Relaxed surfaces of In3SbSe2 (I4/mmm)

Miller indices refer to the conventional cell with roughly a = 4.3 Å, c = 17.8 Å. A slab's termination, or an adsorbate's site, needn't be the most stable one. Unless it was free, the lattice is the bulk crystal's, which may come from another functional.

A (001) slab (6 In, 2 Sb and 4 Se atoms), relaxed in r2SCAN+rVV10 with the first 4 atoms held:
12
Lattice="4.1919 0 0 0 4.1919 0 0 0 28.9098" pbc="T T F"
Se 2.096 2.096 12.922
In 0 0 12.97
Sb 0 0 15.94
In 2.096 2.096 15.94
Sb 2.096 2.096 7.18
In 0 0 7.363
In 2.096 2.096 10.106
Se 0 0 10.248
Se 2.096 2.096 18.866
In 0 0 18.955
Se 0 0 21.74
In 2.096 2.096 21.673

A (112) slab (30 In, 10 Sb and 20 Se atoms), relaxed in r2SCAN+rVV10:
60
Lattice="5.9282 0 0 0 18.5141 0 0 0 28.3802" pbc="T T F"
Sb 2.964 0.195 6.963
In 0 0.23 7.342
In 2.964 11.584 7.992
Se 0 2.867 8.259
In 2.964 2.67 8.393
Se 0 12.163 8.38
Se 2.964 5.345 9.027
Se 2.964 14.637 9.073
In 0 5.47 9.205
In 0 14.581 9.322
In 2.964 17.359 9.647
Sb 0 8.369 9.832
In 2.964 8.287 9.908
Sb 0 17.455 10.002
In 0 1.8 10.945
In 0 11.126 10.891
Se 2.964 1.942 11.025
Se 2.964 11.177 11.021
In 2.964 4.584 11.793
In 2.964 13.843 11.766
Se 0 4.489 11.855
Se 0 13.724 11.963
In 0 7.397 12.695
Sb 2.964 7.375 12.765
In 0 16.634 12.848
Sb 2.964 16.613 12.756
Se 0 10.225 13.744
In 2.964 10.21 13.651
Se 0 0.921 13.798
In 2.964 0.892 13.765
In 0 3.619 14.615
Se 2.964 3.59 14.582
Se 2.964 12.801 14.636
In 0 12.816 14.729
In 2.964 6.392 15.532
Sb 0 6.413 15.625
Sb 0 15.651 15.616
In 2.964 15.628 15.685
Se 2.964 9.302 16.417
Se 2.964 0.023 16.525
In 0 9.183 16.615
In 0 18.442 16.587
Se 0 2.569 17.356
In 2.964 2.711 17.436
Se 0 11.849 17.359
In 2.964 11.899 17.489
Sb 2.964 5.571 18.378
In 0 14.739 18.473
Sb 2.964 14.657 18.548
In 0 5.667 18.734
In 2.964 8.445 19.058
In 2.964 17.556 19.175
Se 0 8.389 19.307
Se 0 17.681 19.353
In 0 1.842 19.987
Se 2.964 10.863 20
Se 2.964 1.644 20.122
In 0 11.442 20.389
In 2.964 4.282 21.038
Sb 0 4.316 21.417
